Relaxed structures from a DFT study of the reaction C (adatom) + Ge (top layer) → C (top layer) + Ge (adatom) (incorporation of an adatom) on clean Si(001)-2×1, with its top layer of Ge

They can include metastable forms and reference structures, such as a clean host or a free molecule. Learned potentials proposed many of the starting structures, and made any amorphous part.

A slab (CGe16H32Si96), relaxed in r2SCAN+rVV10 with the first 64 atoms held:
145
Lattice="15.3748 0 0 0 15.3748 0 0 0 22.5" pbc="T T F"
H 1.922 0.789 6
H 5.766 0.789 6
H 9.609 0.789 6
H 13.453 0.789 6
H 1.922 3.055 6
H 5.766 3.055 6
H 9.609 3.055 6
H 13.453 3.055 6
H 1.922 4.633 6
H 5.766 4.633 6
H 9.609 4.633 6
H 13.453 4.633 6
H 1.922 6.899 6
H 5.766 6.899 6
H 9.609 6.899 6
H 13.453 6.899 6
H 1.922 8.476 6
H 5.766 8.476 6
H 9.609 8.476 6
H 13.453 8.476 6
H 1.922 10.742 6
H 5.766 10.742 6
H 9.609 10.742 6
H 13.453 10.742 6
H 1.922 12.32 6
H 5.766 12.32 6
H 9.609 12.32 6
H 13.453 12.32 6
H 1.922 14.586 6
H 5.766 14.586 6
H 9.609 14.586 6
H 13.453 14.586 6
Si 1.922 1.922 6.968
Si 5.766 1.922 6.968
Si 9.609 1.922 6.968
Si 13.453 1.922 6.968
Si 1.922 5.766 6.968
Si 5.766 5.766 6.968
Si 9.609 5.766 6.968
Si 13.453 5.766 6.968
Si 1.922 9.609 6.968
Si 5.766 9.609 6.968
Si 9.609 9.609 6.968
Si 13.453 9.609 6.968
Si 1.922 13.453 6.968
Si 5.766 13.453 6.968
Si 9.609 13.453 6.968
Si 13.453 13.453 6.968
Si 0 1.922 8.327
Si 3.844 1.922 8.327
Si 7.687 1.922 8.327
Si 11.531 1.922 8.327
Si 0 5.766 8.327
Si 3.844 5.766 8.327
Si 7.687 5.766 8.327
Si 11.531 5.766 8.327
Si 0 9.609 8.327
Si 3.844 9.609 8.327
Si 7.687 9.609 8.327
Si 11.531 9.609 8.327
Si 0 13.453 8.327
Si 3.844 13.453 8.327
Si 7.687 13.453 8.327
Si 11.531 13.453 8.327
Si 3.899 0.001 9.691
Si 7.675 0.002 9.688
Si 11.571 0.001 9.695
Si 15.355 -0.001 9.689
Si 3.866 3.848 9.692
Si 7.629 3.84 9.678
Si 11.547 3.839 9.682
Si 15.324 3.844 9.687
Si 3.886 7.688 9.673
Si 7.669 7.687 9.671
Si 11.604 7.689 9.655
Si 15.368 7.689 9.684
Si 3.869 11.526 9.697
Si 7.631 11.534 9.682
Si 11.545 11.535 9.682
Si 15.317 11.527 9.695
Si 9.579 3.815 10.943
Si 9.655 7.699 10.896
Si 9.584 11.56 10.947
Si 9.621 0.005 10.988
Si 1.902 3.845 10.965
Si 1.948 7.688 10.968
Si 1.899 11.528 10.966
Si 1.943 15.373 10.964
Si 5.799 0.003 11.135
Si 13.425 3.84 11.125
Si 5.755 3.863 11.138
Si 5.772 7.693 11.096
Si 13.479 7.689 11.109
Si 5.76 11.511 11.148
Si 13.411 11.519 11.141
Si 13.468 15.367 11.131
Si 9.621 5.768 12.184
Si 9.58 9.615 12.214
Si 1.92 1.921 12.299
Si 9.591 1.931 12.333
Si 1.927 5.765 12.304
Si 1.92 9.609 12.308
Si 1.916 13.452 12.301
Si 9.588 13.456 12.319
Si 5.768 1.939 12.527
Si 13.446 1.919 12.527
Si 5.788 5.804 12.525
Si 13.464 5.779 12.506
Si 5.806 9.57 12.542
Si 13.433 9.578 12.542
Si 5.768 13.446 12.527
Si 13.433 13.444 12.538
Si 11.415 5.82 13.699
Si 7.868 6.006 13.683
Si 3.768 1.795 13.792
Si 11.451 1.772 13.818
Si 0.074 2.047 13.795
Si 7.744 2.135 13.837
Si 0.078 5.637 13.798
Si 3.783 5.907 13.795
Si 7.864 9.394 13.762
Si 3.784 9.471 13.791
Si 11.365 9.543 13.753
Si 0.069 9.729 13.804
Si 0.068 13.317 13.798
Si 7.75 13.282 13.825
Si 3.766 13.579 13.792
Si 11.427 13.573 13.817
C 8.317 7.69 14.45
Ge 10.574 3.821 14.6
Ge 2.924 3.853 14.6
Ge 0.942 7.684 14.616
Ge 2.919 11.521 14.601
Ge 10.5 11.55 14.644
Ge 0.934 15.368 14.604
Ge 8.587 0.022 14.665
Ge 10.468 7.65 14.996
Ge 8.135 11.339 15.341
Ge 3.318 -0.001 15.406
Ge 0.541 3.84 15.405
Ge 8.23 4.072 15.382
Ge 3.321 7.69 15.412
Ge 0.534 11.526 15.409
Ge 10.985 15.366 15.422
Ge 8.411 7.043 16.318

A slab (CGe16H32Si96), relaxed in r2SCAN+rVV10 with the first 64 atoms held:
145
Lattice="15.3748 0 0 0 15.3748 0 0 0 22.5" pbc="T T F"
H 1.922 0.789 6
H 5.766 0.789 6
H 9.609 0.789 6
H 13.453 0.789 6
H 1.922 3.055 6
H 5.766 3.055 6
H 9.609 3.055 6
H 13.453 3.055 6
H 1.922 4.633 6
H 5.766 4.633 6
H 9.609 4.633 6
H 13.453 4.633 6
H 1.922 6.899 6
H 5.766 6.899 6
H 9.609 6.899 6
H 13.453 6.899 6
H 1.922 8.476 6
H 5.766 8.476 6
H 9.609 8.476 6
H 13.453 8.476 6
H 1.922 10.742 6
H 5.766 10.742 6
H 9.609 10.742 6
H 13.453 10.742 6
H 1.922 12.32 6
H 5.766 12.32 6
H 9.609 12.32 6
H 13.453 12.32 6
H 1.922 14.586 6
H 5.766 14.586 6
H 9.609 14.586 6
H 13.453 14.586 6
Si 1.922 1.922 6.968
Si 5.766 1.922 6.968
Si 9.609 1.922 6.968
Si 13.453 1.922 6.968
Si 1.922 5.766 6.968
Si 5.766 5.766 6.968
Si 9.609 5.766 6.968
Si 13.453 5.766 6.968
Si 1.922 9.609 6.968
Si 5.766 9.609 6.968
Si 9.609 9.609 6.968
Si 13.453 9.609 6.968
Si 1.922 13.453 6.968
Si 5.766 13.453 6.968
Si 9.609 13.453 6.968
Si 13.453 13.453 6.968
Si 0 1.922 8.327
Si 3.844 1.922 8.327
Si 7.687 1.922 8.327
Si 11.531 1.922 8.327
Si 0 5.766 8.327
Si 3.844 5.766 8.327
Si 7.687 5.766 8.327
Si 11.531 5.766 8.327
Si 0 9.609 8.327
Si 3.844 9.609 8.327
Si 7.687 9.609 8.327
Si 11.531 9.609 8.327
Si 0 13.453 8.327
Si 3.844 13.453 8.327
Si 7.687 13.453 8.327
Si 11.531 13.453 8.327
Si 3.891 0.002 9.683
Si 3.868 3.847 9.699
Si 7.638 3.842 9.689
Si 11.548 3.84 9.682
Si 15.315 3.848 9.694
Si 3.865 7.683 9.665
Si 7.654 7.688 9.673
Si 11.557 7.698 9.685
Si 15.357 7.681 9.676
Si 3.88 11.524 9.692
Si 7.654 11.53 9.688
Si 11.562 11.533 9.67
Si 15.352 11.541 9.667
Si 7.683 15.37 9.692
Si 11.575 15.373 9.694
Si 15.35 15.373 9.694
Si 1.942 0.002 10.964
Si 1.897 3.845 10.966
Si 9.594 3.812 10.959
Si 1.931 7.683 10.966
Si 9.596 7.705 10.963
Si 1.916 11.533 10.961
Si 9.614 11.554 10.956
Si 9.634 15.36 10.997
Si 5.79 0.004 11.113
Si 13.462 -0.001 11.144
Si 5.759 3.854 11.15
Si 13.412 3.863 11.142
Si 5.747 7.657 11.078
Si 13.469 7.683 11.093
Si 5.771 11.499 11.14
Si 13.462 11.566 11.078
Si 9.581 5.752 12.238
Si 1.919 1.922 12.303
Si 9.61 1.91 12.33
Si 1.907 5.764 12.307
Si 1.91 9.611 12.295
Si 9.586 9.651 12.291
Si 9.679 13.428 12.33
Si 1.928 13.453 12.298
Si 13.508 9.632 12.413
Si 5.772 1.916 12.529
Si 13.441 1.933 12.532
Si 5.785 5.794 12.54
Si 13.419 5.804 12.544
Si 5.727 9.535 12.507
Si 5.745 13.446 12.493
Si 13.443 13.443 12.545
Si 11.516 9.658 13.611
Si 7.755 13.357 13.73
Si 3.769 1.795 13.795
Si 11.454 1.789 13.827
Si 0.07 2.055 13.798
Si 7.759 2.078 13.827
Si 0.052 5.641 13.799
Si 3.765 5.903 13.793
Si 7.833 5.936 13.775
Si 11.374 5.864 13.789
Si 7.72 9.196 13.76
Si 3.744 9.456 13.796
Si 0.061 9.745 13.78
Si 0.081 13.323 13.788
Si 3.769 13.58 13.797
Si 11.46 13.466 13.871
C 8.347 7.619 14.37
Ge 0.933 0.002 14.604
Ge 8.685 0.006 14.648
Ge 2.91 3.85 14.602
Ge 10.523 3.824 14.633
Ge 0.903 7.693 14.604
Ge 2.911 11.523 14.599
Ge 8.463 11.277 14.737
Ge 10.228 7.73 14.912
Ge 10.899 11.467 15.153
Ge 8.163 3.997 15.333
Ge 3.316 0.002 15.408
Ge 0.525 3.848 15.409
Ge 3.283 7.68 15.419
Ge 0.523 11.529 15.4
Ge 11.055 15.336 15.412
Ge 11.858 9.243 16.014

A slab (CGe16H32Si96), relaxed in r2SCAN+rVV10 with the first 64 atoms held:
145
Lattice="15.3748 0 0 0 15.3748 0 0 0 22.5" pbc="T T F"
H 1.922 0.789 6
H 5.766 0.789 6
H 9.609 0.789 6
H 13.453 0.789 6
H 1.922 3.055 6
H 5.766 3.055 6
H 9.609 3.055 6
H 13.453 3.055 6
H 1.922 4.633 6
H 5.766 4.633 6
H 9.609 4.633 6
H 13.453 4.633 6
H 1.922 6.899 6
H 5.766 6.899 6
H 9.609 6.899 6
H 13.453 6.899 6
H 1.922 8.476 6
H 5.766 8.476 6
H 9.609 8.476 6
H 13.453 8.476 6
H 1.922 10.742 6
H 5.766 10.742 6
H 9.609 10.742 6
H 13.453 10.742 6
H 1.922 12.32 6
H 5.766 12.32 6
H 9.609 12.32 6
H 13.453 12.32 6
H 1.922 14.586 6
H 5.766 14.586 6
H 9.609 14.586 6
H 13.453 14.586 6
Si 1.922 1.922 6.968
Si 5.766 1.922 6.968
Si 9.609 1.922 6.968
Si 13.453 1.922 6.968
Si 1.922 5.766 6.968
Si 5.766 5.766 6.968
Si 9.609 5.766 6.968
Si 13.453 5.766 6.968
Si 1.922 9.609 6.968
Si 5.766 9.609 6.968
Si 9.609 9.609 6.968
Si 13.453 9.609 6.968
Si 1.922 13.453 6.968
Si 5.766 13.453 6.968
Si 9.609 13.453 6.968
Si 13.453 13.453 6.968
Si 0 1.922 8.327
Si 3.844 1.922 8.327
Si 7.687 1.922 8.327
Si 11.531 1.922 8.327
Si 0 5.766 8.327
Si 3.844 5.766 8.327
Si 7.687 5.766 8.327
Si 11.531 5.766 8.327
Si 0 9.609 8.327
Si 3.844 9.609 8.327
Si 7.687 9.609 8.327
Si 11.531 9.609 8.327
Si 0 13.453 8.327
Si 3.844 13.453 8.327
Si 7.687 13.453 8.327
Si 11.531 13.453 8.327
Si 7.683 0.004 9.691
Si 11.575 0.002 9.694
Si 15.349 0.002 9.694
Si 7.655 3.845 9.688
Si 11.562 3.842 9.67
Si 15.352 3.834 9.667
Si 3.88 3.851 9.693
Si 3.864 7.692 9.665
Si 7.654 7.687 9.673
Si 11.557 7.677 9.685
Si 15.358 7.694 9.676
Si 3.868 11.527 9.699
Si 7.638 11.533 9.689
Si 11.548 11.535 9.682
Si 15.315 11.527 9.695
Si 3.892 15.373 9.682
Si 9.633 0.015 10.997
Si 1.916 3.841 10.961
Si 9.615 3.821 10.956
Si 1.931 7.691 10.967
Si 9.596 7.67 10.963
Si 1.896 11.528 10.966
Si 9.594 11.563 10.959
Si 1.942 15.372 10.963
Si 13.462 0.001 11.144
Si 13.462 3.809 11.078
Si 5.772 3.876 11.14
Si 5.747 7.717 11.078
Si 13.47 7.693 11.093
Si 5.759 11.521 11.15
Si 13.411 11.512 11.143
Si 5.79 15.371 11.113
Si 9.581 9.623 12.238
Si 1.928 1.92 12.297
Si 9.678 1.946 12.33
Si 9.586 5.723 12.291
Si 1.91 5.763 12.295
Si 1.906 9.61 12.308
Si 1.919 13.452 12.302
Si 9.609 13.464 12.33
Si 13.509 5.744 12.413
Si 5.746 1.929 12.493
Si 13.443 1.932 12.544
Si 5.727 5.84 12.508
Si 5.785 9.581 12.539
Si 13.418 9.571 12.544
Si 13.441 13.442 12.533
Si 5.772 13.458 12.53
Si 11.517 5.72 13.61
Si 7.755 2.017 13.731
Si 3.769 1.797 13.796
Si 0.081 2.05 13.787
Si 0.062 5.628 13.78
Si 3.744 5.921 13.798
Si 7.72 6.179 13.76
Si 7.831 9.438 13.775
Si 3.765 9.473 13.793
Si 11.373 9.511 13.79
Si 0.051 9.732 13.799
Si 0.07 13.318 13.798
Si 7.76 13.297 13.827
Si 3.769 13.582 13.795
Si 11.452 13.587 13.827
Si 11.46 1.909 13.87
C 8.346 7.755 14.37
Ge 2.911 3.854 14.599
Ge 0.903 7.68 14.605
Ge 2.91 11.527 14.601
Ge 10.522 11.552 14.634
Ge 0.933 15.371 14.603
Ge 8.686 15.368 14.649
Ge 8.464 4.098 14.735
Ge 10.226 7.646 14.914
Ge 10.9 3.909 15.151
Ge 8.162 11.378 15.333
Ge 3.317 0 15.408
Ge 11.055 0.04 15.413
Ge 0.524 3.843 15.4
Ge 3.283 7.697 15.42
Ge 0.525 11.525 15.408
Ge 11.857 6.133 16.013

A slab (CGe16H32Si96), relaxed in r2SCAN+rVV10 with the first 64 atoms held:
145
Lattice="15.3748 0 0 0 15.3748 0 0 0 22.5" pbc="T T F"
H 1.922 0.789 6
H 5.766 0.789 6
H 9.609 0.789 6
H 13.453 0.789 6
H 1.922 3.055 6
H 5.766 3.055 6
H 9.609 3.055 6
H 13.453 3.055 6
H 1.922 4.633 6
H 5.766 4.633 6
H 9.609 4.633 6
H 13.453 4.633 6
H 1.922 6.899 6
H 5.766 6.899 6
H 9.609 6.899 6
H 13.453 6.899 6
H 1.922 8.476 6
H 5.766 8.476 6
H 9.609 8.476 6
H 13.453 8.476 6
H 1.922 10.742 6
H 5.766 10.742 6
H 9.609 10.742 6
H 13.453 10.742 6
H 1.922 12.32 6
H 5.766 12.32 6
H 9.609 12.32 6
H 13.453 12.32 6
H 1.922 14.586 6
H 5.766 14.586 6
H 9.609 14.586 6
H 13.453 14.586 6
Si 1.922 1.922 6.968
Si 5.766 1.922 6.968
Si 9.609 1.922 6.968
Si 13.453 1.922 6.968
Si 1.922 5.766 6.968
Si 5.766 5.766 6.968
Si 9.609 5.766 6.968
Si 13.453 5.766 6.968
Si 1.922 9.609 6.968
Si 5.766 9.609 6.968
Si 9.609 9.609 6.968
Si 13.453 9.609 6.968
Si 1.922 13.453 6.968
Si 5.766 13.453 6.968
Si 9.609 13.453 6.968
Si 13.453 13.453 6.968
Si 0 1.922 8.327
Si 3.844 1.922 8.327
Si 7.687 1.922 8.327
Si 11.531 1.922 8.327
Si 0 5.766 8.327
Si 3.844 5.766 8.327
Si 7.687 5.766 8.327
Si 11.531 5.766 8.327
Si 0 9.609 8.327
Si 3.844 9.609 8.327
Si 7.687 9.609 8.327
Si 11.531 9.609 8.327
Si 0 13.453 8.327
Si 3.844 13.453 8.327
Si 7.687 13.453 8.327
Si 11.531 13.453 8.327
Si 3.863 0.003 9.684
Si 7.643 0.002 9.69
Si 11.537 0 9.688
Si 15.336 0.008 9.672
Si 7.668 3.838 9.679
Si 11.588 3.838 9.682
Si 15.346 3.843 9.702
Si 3.901 3.851 9.694
Si 3.843 7.687 9.676
Si 7.644 7.693 9.687
Si 11.54 7.692 9.685
Si 15.313 7.687 9.691
Si 0.001 11.518 9.675
Si 3.903 11.521 9.69
Si 7.663 11.533 9.674
Si 11.587 11.534 9.671
Si 9.633 3.78 10.936
Si 9.626 11.608 10.924
Si 1.903 0.003 10.96
Si 9.584 0.03 10.99
Si 1.944 3.843 10.967
Si 1.891 7.684 10.967
Si 9.591 7.712 10.98
Si 1.951 11.527 10.966
Si 5.746 0.01 11.121
Si 13.443 0.021 11.09
Si 5.803 3.865 11.139
Si 5.729 7.682 11.097
Si 13.413 7.674 11.136
Si 5.8 11.509 11.136
Si 13.488 11.493 11.091
Si 13.455 3.83 11.159
Si 9.624 5.708 12.22
Si 1.921 1.92 12.305
Si 1.92 5.764 12.307
Si 1.928 9.606 12.304
Si 9.644 9.719 12.256
Si 1.914 13.455 12.293
Si 9.561 13.482 12.304
Si 9.643 1.921 12.352
Si 13.503 13.438 12.403
Si 5.779 1.94 12.52
Si 5.789 5.809 12.542
Si 5.776 9.559 12.535
Si 13.454 9.593 12.543
Si 5.743 13.446 12.495
Si 13.418 1.898 12.562
Si 13.42 5.766 12.559
Si 11.501 13.392 13.595
Si 0.067 1.778 13.793
Si 7.773 1.874 13.799
Si 3.777 2.056 13.791
Si 3.775 5.648 13.799
Si 11.381 5.583 13.806
Si 0.067 5.881 13.803
Si 7.84 6.047 13.765
Si 7.816 9.302 13.773
Si 0.082 9.466 13.805
Si 3.772 9.729 13.805
Si 11.437 9.725 13.823
Si 3.758 13.331 13.78
Si 7.721 13.531 13.779
Si 0.055 13.573 13.774
Si 11.429 1.937 13.886
C 8.499 7.687 14.348
Ge 10.4 7.659 14.508
Ge 2.907 0.007 14.602
Ge 0.931 3.827 14.606
Ge 2.898 7.686 14.618
Ge 0.922 11.53 14.595
Ge 8.634 3.95 14.685
Ge 8.458 11.434 14.686
Ge 10.698 15.304 15.056
Ge 10.902 11.611 15.235
Ge 3.318 3.845 15.402
Ge 11.025 3.81 15.444
Ge 0.52 7.673 15.42
Ge 3.31 11.542 15.399
Ge 0.51 15.355 15.399
Ge 8.172 15.366 15.375
Ge 12.28 13.64 15.955
